Relaxed structures: CuGa2 with Pt on 3 of 7 Cu sites

The cell and atoms relaxed within their starting symmetry. The learned potential PET-MAD chose the sites of any additives.

The crystal (Cu4Ga14Pt3), relaxed in r2SCAN:
{"group": "P-1", "cell": {"a": 6.478, "b": 7.027, "c": 8.097, "alpha": 73.27, "beta": 71.73, "gamma": 79.09}, "sites": [["Cu", "2i", 0.1433, 0.7142, 0.7852], ["Cu", "2i", 0.4267, 0.1387, 0.3604], ["Ga", "2i", 0.0593, 0.3757, 0.41], ["Ga", "2i", 0.0831, 0.3362, 0.8765], ["Ga", "2i", 0.2123, 0.0853, 0.6954], ["Ga", "2i", 0.2261, 0.0471, 0.1648], ["Ga", "2i", 0.3448, 0.8082, 0.9724], ["Ga", "2i", 0.3741, 0.764, 0.4528], ["Ga", "2i", 0.4936, 0.5139, 0.2686], ["Pt", "1b", 0, 0, 0.5], ["Pt", "2i", 0.2798, 0.427, 0.075]]}
